Relaxed point defects in Cu4Ni8Sc5Zr7Sn12 (Cm)

Each is one defect in a periodic cell, named by the atoms that it adds and removes. Nearby atoms may have rearranged, and its site needn't be the most stable one. Unless it was free, the lattice is the bulk crystal's, which may come from another functional.

One Sc vacancy (Cu12Ni24Sc14Sn36Zr21), relaxed in r2SCAN:
107
Lattice="-12.292 0 0.0001 0.0092 0 -13.0447 18.4288 -13.0075 13.0446" pbc="T T T"
Sn -1.524 0.001 -10.883
Ni 3.075 -2.192 -10.844
Ni -3.074 -2.136 -10.848
Sc -10.732 -0.009 -10.84
Zr -7.674 -2.17 -8.736
Sn -4.626 -2.179 -8.699
Zr -1.528 -2.163 -8.741
Sn 1.518 -2.156 -8.698
Ni -6.159 -0.005 -8.714
Cu 9.215 -6.504 -6.52
Sc -4.669 -4.334 -6.528
Sn -1.524 -4.337 -6.522
Sc 1.479 -4.338 -6.531
Sn 4.617 -4.334 -6.514
Cu -3.073 -2.169 -6.521
Cu 3.069 -2.167 -6.519
Sc -10.802 -0.006 -6.528
Sn -7.666 -0.002 -6.521
Sc -4.66 -0.003 -6.529
Sn -1.52 0.001 -6.517
Sn 1.513 -6.509 -4.356
Sn 7.657 -6.503 -4.36
Sn -4.632 -2.163 -4.357
Sn 1.512 -2.17 -4.36
Ni 6.121 -8.669 -4.321
Ni 12.266 -8.671 -4.316
Zr -1.532 -6.507 -4.302
Zr 4.611 -6.505 -4.305
Ni -0.027 -4.338 -4.314
Ni 6.117 -4.335 -4.313
Zr -7.679 -2.158 -4.301
Zr -1.532 -2.17 -4.305
Ni -6.17 -0.003 -4.316
Ni -0.025 -0.002 -4.32
Zr 1.522 -8.694 -2.204
Sn 4.583 -8.673 -2.163
Zr 7.687 -8.668 -2.204
Ni 3.038 -6.509 -2.198
Ni 9.195 -6.504 -2.204
Zr -4.614 -4.329 -2.211
Sn -1.565 -4.338 -2.155
Zr 1.532 -4.341 -2.212
Sn 4.578 -4.334 -2.159
Ni -3.103 -2.164 -2.2
Ni 3.048 -2.17 -2.206
Zr -10.745 -0.002 -2.208
Sn 10.717 -8.714 -2.145
Cu 12.254 -12.935 0.009
Sc 4.576 -10.84 0.006
Sn 7.798 -10.842 0.002
Sn 13.852 -10.84 0.009
Cu 12.241 -8.756 0.001
Cu 6.15 -8.676 -0.003
Sc -1.6 -6.528 0.003
Sn 1.551 -6.51 0.014
Sc 4.557 -6.506 0.006
Sn 7.694 -6.486 0.007
Cu -6.155 -4.323 -0.007
Cu -0.007 -4.348 0.001
Sn -4.593 -2.172 0.013
Sc -1.588 -2.156 0.006
Sn 1.551 -2.173 0.006
Sc -7.742 -2.145 0.004
Sn 10.72 -12.986 2.155
Zr 13.826 -12.991 2.219
Ni 15.364 -10.864 2.202
Ni 9.228 -10.811 2.199
Sc 1.537 -8.693 2.224
Sn 4.575 -8.67 2.163
Zr 7.691 -8.662 2.196
Sn 10.748 -8.688 2.159
Ni 3.056 -6.481 2.194
Ni 9.214 -6.532 2.198
Sc -4.609 -4.331 2.222
Sn -1.576 -4.338 2.159
Zr 1.538 -4.336 2.218
Sn 4.606 -4.331 2.158
Ni 18.4 -13.001 4.345
Zr 4.615 -10.841 4.302
Zr 10.782 -10.843 4.309
Ni 6.128 -8.673 4.317
Ni 12.245 -8.67 4.349
Zr -1.539 -6.505 4.31
Sn 1.509 -6.516 4.344
Zr 4.608 -6.5 4.304
Sn 7.654 -6.492 4.345
Ni -0.029 -4.335 4.321
Ni 6.094 -4.337 4.346
Sn 7.657 -10.848 4.351
Sn 13.814 -10.831 4.358
Cu 3.072 -10.838 6.523
Cu 9.208 -10.84 6.517
Sc 1.471 -8.671 6.518
Sn 4.621 -8.671 6.519
Sc 7.626 -8.664 6.512
Sn 10.754 -8.673 6.531
Cu 3.062 -6.506 6.523
Zr 4.609 -10.837 8.735
Sn 7.642 -10.838 8.67
Zr 10.76 -10.845 8.738
Sn 13.805 -10.842 8.678
Zr 13.803 -12.991 10.844
Ni 9.167 -10.837 10.804
Ni 15.336 -10.84 10.838
Sn 10.716 -12.965 10.912
Sn 16.865 -13.005 10.876
Cu 6.147 -12.999 13.035

One Zr vacancy (Cu12Ni24Sc15Sn36Zr20), relaxed in r2SCAN:
107
Lattice="-12.292 0 0.0001 0.0092 0 -13.0447 18.4288 -13.0075 13.0446" pbc="T T T"
Ni -3.051 -2.129 -10.851
Sn -7.696 0 -10.866
Sn -1.531 0 -10.863
Ni 3.073 -2.195 -10.839
Sc -10.708 0 -10.846
Zr -4.59 0 -10.846
Ni 6.11 -4.33 -8.694
Zr -7.67 -2.172 -8.733
Sn -4.619 -2.171 -8.7
Zr -1.514 -2.181 -8.736
Sn 1.521 -2.153 -8.694
Ni -6.15 0 -8.724
Ni -0.045 0 -8.705
Cu 3.065 -6.502 -6.52
Sc -4.668 -4.334 -6.525
Sn -1.525 -4.34 -6.522
Sc 1.479 -4.33 -6.522
Sn 4.618 -4.329 -6.51
Cu -3.07 -2.167 -6.52
Cu 3.065 -2.166 -6.514
Sc -10.801 0 -6.513
Sn -7.661 0 -6.532
Sc -4.665 0 -6.524
Sn -1.531 0 -6.523
Sn 1.505 -6.504 -4.357
Sn 7.651 -6.503 -4.357
Sn -4.637 -2.167 -4.361
Ni 6.116 -8.666 -4.319
Ni 12.254 -8.676 -4.308
Zr -1.544 -6.51 -4.313
Zr 4.602 -6.497 -4.313
Ni -0.03 -4.342 -4.319
Ni 6.108 -4.331 -4.308
Zr -1.526 -2.186 -4.296
Zr -7.69 -2.142 -4.305
Sn 1.507 -2.127 -4.32
Ni -6.17 0 -4.317
Ni -0.044 0 -4.32
Zr 1.533 -8.675 -2.211
Sn 4.576 -8.652 -2.158
Zr 7.658 -8.681 -2.211
Sn 10.726 -8.669 -2.16
Ni 3.038 -6.49 -2.204
Ni 9.184 -6.517 -2.204
Sn -1.57 -4.356 -2.158
Zr -4.613 -4.332 -2.211
Zr 1.512 -4.326 -2.211
Sn 4.58 -4.338 -2.16
Ni -3.102 -2.173 -2.204
Ni 3.034 -2.17 -2.19
Sn -7.758 0 -2.156
Zr -4.615 0 -2.209
Sn -1.555 0 -2.196
Cu -12.196 0 -0.138
Sc 10.703 -10.858 0.02
Sc 4.576 -10.841 -0.025
Sn 7.716 -10.827 -0.001
Sn 13.853 -10.83 0.009
Cu 6.14 -8.665 0.009
Cu 12.283 -8.678 -0.009
Sc -1.601 -6.513 0.017
Sn 1.546 -6.509 0.008
Sc 4.545 -6.494 0.017
Sn 7.692 -6.498 0.008
Cu -0.006 -4.342 0.009
Cu 6.137 -4.329 -0.009
Sn -4.585 -2.178 0.009
Sc -1.57 -2.167 -0.025
Sn 1.57 -2.18 -0.001
Sc -7.735 -2.149 0.02
Cu -6.144 0 -0.005
Ni 15.377 -10.878 2.193
Ni 9.21 -10.813 2.206
Sc 1.546 -8.675 2.22
Sn 4.572 -8.672 2.163
Zr 7.687 -8.665 2.223
Sn 10.757 -8.673 2.164
Ni 3.064 -6.478 2.203
Ni 9.21 -6.529 2.203
Sc -4.6 -4.332 2.22
Sn -1.574 -4.336 2.163
Zr 1.541 -4.343 2.223
Sn 4.611 -4.334 2.164
Zr 4.623 -10.826 4.308
Zr 10.759 -10.836 4.312
Sn 13.81 -10.837 4.345
Ni 6.117 -8.669 4.326
Zr -1.539 -6.512 4.308
Zr 4.607 -6.495 4.308
Ni -0.029 -4.338 4.326
Sn 7.658 -10.854 4.351
Ni 12.246 -8.678 4.35
Sn 1.508 -6.518 4.35
Sn 7.654 -6.489 4.35
Cu 9.202 -10.842 6.53
Cu 15.359 -10.84 6.524
Sc 1.469 -8.674 6.519
Sn 4.611 -8.668 6.523
Sc 7.616 -8.677 6.523
Sn 10.754 -8.678 6.534
Cu 9.202 -6.506 6.524
Sn 7.644 -10.88 8.725
Zr 10.739 -10.865 8.739
Zr 4.611 -10.822 8.749
Sn 13.792 -10.84 8.683
Ni 15.326 -10.834 10.841
Ni 9.171 -10.838 10.855

One Ni vacancy (Cu12Ni23Sc15Sn36Zr21), relaxed in r2SCAN:
107
Lattice="-12.292 0 0.0001 0.0092 0 -13.0447 18.4288 -13.0075 13.0446" pbc="T T T"
Sn -7.666 -0.04 -10.876
Sn -1.506 0 -10.882
Ni 3.073 -2.188 -10.844
Ni -3.064 -2.139 -10.843
Zr -4.571 0 -10.83
Zr -7.674 -2.182 -8.728
Sn -4.627 -2.181 -8.701
Zr -1.525 -2.161 -8.737
Sn 1.52 -2.142 -8.713
Sc -4.666 -4.339 -6.535
Sn -1.521 -4.336 -6.525
Sc 1.483 -4.333 -6.539
Sn 4.619 -4.337 -6.515
Cu -3.075 -2.169 -6.522
Cu 3.07 -2.164 -6.523
Sc -10.814 -0.004 -6.522
Sc -4.666 -0.001 -6.533
Sn 1.511 -6.504 -4.362
Sn 7.658 -6.499 -4.362
Sn -4.633 -2.168 -4.362
Sn 1.513 -2.171 -4.362
Ni 6.117 -8.671 -4.318
Ni 12.259 -8.673 -4.317
Zr -1.531 -6.508 -4.309
Zr 4.613 -6.506 -4.311
Ni -0.026 -4.338 -4.318
Ni 6.119 -4.334 -4.317
Zr -7.677 -2.159 -4.31
Zr -1.531 -2.17 -4.31
Ni -6.176 0.001 -4.318
Ni -0.029 0.001 -4.317
Zr 1.534 -8.671 -2.208
Sn 4.582 -8.671 -2.16
Zr 7.684 -8.663 -2.216
Sn 10.727 -8.684 -2.153
Ni 3.045 -6.504 -2.208
Ni 9.194 -6.506 -2.204
Zr -4.606 -4.338 -2.207
Sn -1.559 -4.335 -2.161
Zr 1.54 -4.334 -2.207
Sn 4.585 -4.337 -2.167
Ni -3.099 -2.168 -2.208
Ni 3.048 -2.166 -2.205
Zr -10.753 -0.006 -2.214
Zr -4.609 -0.001 -2.209
Cu 12.29 -13.004 0
Sc 4.54 -10.843 0.007
Sn 7.661 -10.836 -0.031
Sn 13.828 -10.835 0.009
Cu 6.145 -8.668 0.006
Cu 12.284 -8.68 -0.006
Sc -1.587 -6.504 0.002
Sn 1.554 -6.51 0.011
Sc 4.556 -6.499 0.006
Sn 7.7 -6.514 0.022
Cu 0.003 -4.333 0.002
Cu 6.149 -4.341 -0.008
Sc -7.732 -2.178 -0.001
Sn -4.589 -2.177 0.011
Sc -1.587 -2.163 0.006
Sn 1.556 -2.151 0.02
Cu -12.291 0.001 -0.004
Sc 10.639 -10.837 0.092
Sc 7.745 -12.931 2.219
Ni 15.359 -10.867 2.203
Zr 7.752 -8.755 2.22
Sc 1.559 -8.672 2.216
Sn 4.595 -8.672 2.164
Sn 10.776 -8.651 2.167
Ni 3.07 -6.478 2.202
Ni 9.202 -6.546 2.201
Sc -4.598 -4.339 2.217
Sn -1.57 -4.339 2.164
Zr 1.551 -4.334 2.215
Sn 4.615 -4.336 2.162
Zr 10.694 -10.834 4.224
Ni 12.264 -13.001 4.329
Ni 18.395 -13.004 4.341
Zr 4.598 -10.844 4.306
Sn 13.776 -10.829 4.345
Ni 6.125 -8.67 4.312
Zr -1.538 -6.501 4.314
Sn 1.507 -6.518 4.343
Zr 4.608 -6.502 4.308
Sn 7.655 -6.509 4.33
Ni -0.024 -4.333 4.32
Ni 6.099 -4.341 4.348
Sn 7.645 -10.842 4.382
Ni 12.234 -8.685 4.352
Sn 10.76 -12.995 6.506
Sn 16.9 -13.006 6.526
Cu 9.211 -10.84 6.522
Cu 15.346 -10.838 6.52
Sc 1.466 -8.672 6.515
Sn 4.612 -8.672 6.516
Sc 7.617 -8.665 6.523
Sn 10.753 -8.685 6.517
Cu 3.059 -6.505 6.522
Cu 9.208 -6.506 6.52
Zr 4.601 -10.836 8.734
Sn 7.647 -10.839 8.686
Zr 10.747 -10.842 8.737
Sn 13.792 -10.84 8.684
Ni 9.188 -10.84 10.841
Ni 15.326 -10.839 10.838
Sn 10.722 -12.996 10.896
Sn 16.864 -13.006 10.878

One Cu vacancy (Cu11Ni24Sc15Sn36Zr21), relaxed in r2SCAN:
107
Lattice="-12.292 0 0.0001 0.0092 0 -13.0447 18.4288 -13.0075 13.0446" pbc="T T T"
Ni -3.061 -2.135 -10.85
Sc -10.786 0 -10.92
Sn -7.727 0 -10.877
Ni 3.073 -2.191 -10.844
Zr -4.612 0 -10.843
Sn -1.57 0 -10.822
Ni 6.106 -4.333 -8.697
Zr -7.676 -2.172 -8.737
Sn -4.628 -2.176 -8.699
Zr -1.52 -2.182 -8.732
Sn 1.521 -2.141 -8.71
Ni -6.164 0 -8.726
Ni -0.042 0 -8.706
Cu 3.07 -6.502 -6.521
Sc -4.667 -4.337 -6.53
Sn -1.523 -4.34 -6.523
Sc 1.481 -4.327 -6.53
Sn 4.617 -4.334 -6.515
Cu -3.078 -2.168 -6.523
Cu 3.065 -2.162 -6.518
Sc -10.819 0 -6.526
Sn -7.67 0 -6.524
Sc -4.668 0 -6.532
Sn -1.532 0 -6.515
Sn 1.514 -6.504 -4.362
Sn 7.66 -6.504 -4.362
Sn -4.637 -2.166 -4.362
Ni 6.121 -8.674 -4.314
Ni 12.263 -8.672 -4.317
Zr -1.532 -6.499 -4.305
Zr 4.614 -6.508 -4.305
Ni -0.025 -4.334 -4.314
Ni 6.117 -4.335 -4.317
Zr -7.684 -2.167 -4.305
Zr -1.53 -2.178 -4.315
Sn 1.513 -2.146 -4.338
Ni -6.179 0 -4.313
Ni -0.027 0 -4.312
Zr 1.539 -8.673 -2.212
Zr 7.684 -8.666 -2.213
Sn 10.729 -8.673 -2.162
Ni 3.05 -6.506 -2.206
Ni 9.196 -6.502 -2.206
Zr -4.607 -4.335 -2.212
Zr 1.538 -4.341 -2.213
Sn 4.583 -4.335 -2.162
Ni -3.099 -2.169 -2.207
Ni 3.04 -2.163 -2.201
Sn -7.74 0 -2.161
Zr -4.621 0 -2.209
Sn -1.586 0 -2.192
Sn 4.585 -8.682 -2.147
Sn -1.561 -4.325 -2.147
Zr -10.845 0 -2.084
Sc 4.64 -10.944 -0.01
Sn 7.715 -10.818 0.012
Sc 10.715 -10.839 0.008
Sn 13.876 -10.83 0.007
Cu 6.143 -8.676 0.001
Cu 12.296 -8.676 -0.009
Sc -1.585 -6.51 0.007
Sn 1.558 -6.511 0.01
Sc 4.561 -6.497 0.007
Sn 7.704 -6.496 0.01
Cu -6.142 -4.332 -0.009
Cu -0.003 -4.332 0.001
Sc -7.723 -2.168 0.008
Sn -4.562 -2.177 0.007
Sn 1.569 -2.19 0.012
Sc -1.506 -2.063 -0.01
Cu -6.149 0 -0.004
Sn 4.575 -8.683 2.148
Sn -1.571 -4.324 2.148
Ni 15.368 -10.872 2.194
Ni 9.209 -10.817 2.201
Sc 1.546 -8.673 2.218
Zr 7.693 -8.666 2.218
Sn 10.759 -8.67 2.161
Ni 3.07 -6.48 2.199
Ni 9.216 -6.528 2.199
Sc -4.6 -4.334 2.218
Zr 1.546 -4.342 2.218
Sn 4.613 -4.337 2.161
Sn 7.658 -10.866 4.335
Zr 4.617 -10.825 4.313
Zr 10.752 -10.835 4.307
Sn 13.801 -10.831 4.346
Ni 6.122 -8.672 4.321
Ni 12.243 -8.674 4.348
Zr -1.537 -6.506 4.303
Sn 1.511 -6.517 4.346
Zr 4.609 -6.502 4.303
Sn 7.657 -6.49 4.346
Ni -0.024 -4.336 4.321
Cu 9.202 -10.846 6.526
Cu 15.351 -10.84 6.521
Sc 1.47 -8.671 6.515
Sn 4.614 -8.668 6.522
Sc 7.618 -8.681 6.515
Sn 10.754 -8.674 6.529
Cu 9.207 -6.505 6.523
Sn 7.649 -10.861 8.707
Zr 4.606 -10.83 8.73
Zr 10.745 -10.841 8.739
Sn 13.791 -10.842 8.683
Ni 9.177 -10.844 10.844
Ni 15.33 -10.839 10.837

One Sn vacancy (Cu12Ni24Sc15Sn35Zr21), relaxed in r2SCAN:
107
Lattice="-12.292 0 0.0001 0.0092 0 -13.0447 18.4288 -13.0075 13.0446" pbc="T T T"
Ni -3.053 -2.123 -10.864
Sc -10.833 0 -10.904
Sn -7.73 0 -10.88
Ni 3.073 -2.187 -10.846
Zr -4.593 0 -10.846
Cu -1.703 0 -10.639
Zr -1.511 -2.156 -8.762
Zr -7.672 -2.169 -8.742
Sn -4.62 -2.163 -8.695
Sn 1.525 -2.15 -8.722
Ni -6.162 0 -8.731
Ni -0.04 0 -8.725
Sc -4.661 -4.334 -6.531
Sn -1.52 -4.33 -6.533
Sc 1.482 -4.326 -6.531
Sn 4.621 -4.333 -6.519
Cu -9.228 -2.157 -6.522
Cu -3.072 -2.166 -6.528
Sc -10.83 0 -6.537
Sn -7.668 0 -6.528
Sc -4.664 0 -6.529
Sn -1.538 0 -6.52
Sn 1.517 -6.501 -4.365
Sn 7.663 -6.506 -4.365
Sn -4.633 -2.166 -4.363
Ni 6.122 -8.676 -4.316
Ni 12.266 -8.671 -4.319
Zr -1.528 -6.495 -4.307
Zr 4.618 -6.512 -4.307
Ni -0.024 -4.331 -4.316
Ni 6.12 -4.337 -4.319
Zr -7.683 -2.164 -4.308
Zr -1.531 -2.175 -4.313
Sn 1.514 -2.141 -4.338
Ni -6.18 0 -4.315
Ni -0.03 0 -4.307
Zr 1.545 -8.671 -2.216
Zr 7.686 -8.67 -2.212
Sn 10.732 -8.678 -2.166
Ni 3.054 -6.505 -2.207
Ni 9.2 -6.502 -2.207
Zr -4.601 -4.336 -2.216
Zr 1.54 -4.338 -2.211
Sn 4.586 -4.329 -2.166
Ni -3.093 -2.169 -2.201
Ni 3.037 -2.162 -2.198
Sn -7.743 0 -2.162
Zr -4.624 0 -2.211
Sn -1.592 0 -2.179
Sn 4.588 -8.691 -2.142
Sn -1.558 -4.317 -2.142
Zr -10.855 0 -2.07
Sc 4.626 -10.973 0.044
Sn 7.704 -10.826 0.018
Sc 10.708 -10.842 0.008
Sn 13.873 -10.843 -0.006
Cu 0.011 -8.678 -0.008
Cu 6.143 -8.682 -0.001
Sc -1.58 -6.51 0.001
Sn 1.558 -6.511 0.009
Sc 4.566 -6.498 0.001
Sn 7.704 -6.496 0.009
Cu -6.135 -4.33 -0.008
Cu -0.003 -4.325 -0.001
Sc -7.731 -2.166 0.008
Sn -4.565 -2.165 -0.006
Sn 1.558 -2.181 0.018
Sc -1.52 -2.034 0.044
Cu -6.151 0 -0.005
Sn 4.593 -8.686 2.144
Sn -1.553 -4.321 2.144
Ni 15.376 -10.884 2.181
Ni 9.21 -10.821 2.199
Sc 1.56 -8.688 2.218
Zr 7.7 -8.665 2.212
Sn 10.765 -8.671 2.159
Ni 3.075 -6.487 2.196
Ni 9.221 -6.521 2.196
Sc -4.586 -4.32 2.218
Zr 1.554 -4.342 2.212
Sn 4.619 -4.336 2.159
Zr 4.626 -10.852 4.282
Sn 7.662 -10.857 4.322
Zr 10.757 -10.839 4.302
Sn 13.809 -10.845 4.349
Ni 6.125 -8.676 4.316
Ni 12.251 -8.676 4.342
Zr -1.53 -6.506 4.302
Sn 1.515 -6.517 4.342
Zr 4.616 -6.502 4.302
Sn 7.661 -6.491 4.342
Ni -0.021 -4.332 4.316
Ni 6.105 -4.331 4.342
Cu 9.201 -10.85 6.522
Cu 15.357 -10.842 6.517
Sc 1.476 -8.673 6.513
Sn 4.617 -8.678 6.511
Sc 7.618 -8.681 6.514
Sn 10.757 -8.674 6.526
Cu 3.066 -6.504 6.52
Cu 9.212 -6.504 6.52
Sn 7.65 -10.866 8.707
Zr 4.606 -10.832 8.731
Zr 10.746 -10.844 8.737
Sn 13.796 -10.841 8.682
Ni 9.173 -10.846 10.847
Ni 15.336 -10.838 10.843
